Relaxed structures from a DFT study of gaseous WOCl4(C2H4); name: tetrachloro(ethylene)oxotungsten

They can include metastable forms and fragments. An ion may have rearranged or come apart. Learned potentials proposed many of the starting structures.

The neutral form of WOCl4(C2H4) (2 C, 4 Cl, 4 H, 1 O and 1 W atoms, singlet), relaxed in ωB97X-D3(BJ):
12
pbc="F F F"
W 1.004 0.896 -0.658
O 2.114 1.89 -1.386
Cl 1.736 -1.183 -1.279
Cl -0.522 0.791 -2.372
Cl 2.086 0.601 1.347
Cl -0.374 2.398 0.383
C -1.383 -0.867 0.113
C -0.621 -0.921 1.202
H -1.28 -1.591 -0.687
H -2.151 -0.111 -0.004
H 0.131 -1.691 1.33
H -0.74 -0.211 2.013

The cation of WOCl4(C2H4) (2 C, 4 Cl, 4 H, 1 O and 1 W atoms, charge +1, doublet), relaxed in ωB97X-D3(BJ):
12
pbc="F F F"
W -1.872 -0.902 -0.886
O -2.002 0.749 -0.974
Cl 0.654 -0.643 -0.642
Cl -1.704 -1.537 1.249
Cl -3.967 -1.549 -1.124
Cl -1.165 -1.77 -2.811
C 2.359 1.056 0.752
C 0.977 0.695 0.827
H 3.106 0.484 1.289
H 2.682 1.862 0.106
H 0.259 1.454 0.531
H 0.673 0.1 1.682

The anion of WOCl4(C2H4) (2 C, 4 Cl, 4 H, 1 O and 1 W atoms, charge -1, doublet), relaxed in ωB97X-D3(BJ):
12
pbc="F F F"
W 1.097 0.938 -0.708
O 2.235 1.913 -1.441
Cl 1.76 -1.258 -1.267
Cl -0.519 0.772 -2.434
Cl 2.111 0.59 1.406
Cl -0.365 2.453 0.362
C -1.44 -0.889 0.14
C -0.687 -0.932 1.234
H -1.314 -1.606 -0.662
H -2.177 -0.108 -0.009
H 0.081 -1.686 1.363
H -0.782 -0.187 2.016

The neutral form of WOCl3(C2H4) (2 C, 3 Cl, 4 H, 1 O and 1 W atoms, doublet), relaxed in ωB97X-D3(BJ):
11
pbc="F F F"
W 0.578 1.044 -0.436
O 0.203 0.604 -2.005
Cl -1.081 2.284 0.562
Cl 1.829 2.921 -0.775
Cl 2.363 -0.027 0.553
C -0.839 -0.778 0.885
C -0.442 -1.459 -0.202
H -0.21 -0.717 1.769
H -1.832 -0.353 0.953
H 0.527 -1.942 -0.246
H -1.096 -1.578 -1.058

The cation of WOCl3(C2H4) (2 C, 3 Cl, 4 H, 1 O and 1 W atoms, charge +1, singlet), relaxed in ωB97X-D3(BJ):
11
pbc="F F F"
W 0.666 1.086 -0.443
O 0.708 0.433 -1.963
Cl -1.362 1.955 -0.125
Cl 1.708 3.008 -0.672
Cl 2.254 0.1 0.771
C -0.685 -0.833 1.028
C -0.602 -1.297 -0.236
H 0.051 -1.104 1.776
H -1.557 -0.287 1.369
H 0.215 -1.94 -0.549
H -1.396 -1.122 -0.956

The anion of WOCl3(C2H4) (2 C, 3 Cl, 4 H, 1 O and 1 W atoms, charge -1, singlet), relaxed in ωB97X-D3(BJ):
11
pbc="F F F"
W -0.009 -0.955 -0.07
O -0.491 -1.596 1.405
Cl 0.598 -1.989 -2.127
Cl -2.244 -1.211 -1.03
Cl 2.355 -1.361 0.404
C -0.719 1.06 0.006
C 0.649 1.015 0.436
H -0.96 1.42 -0.99
H -1.528 1.179 0.718
H 0.911 1.097 1.485
H 1.438 1.341 -0.237
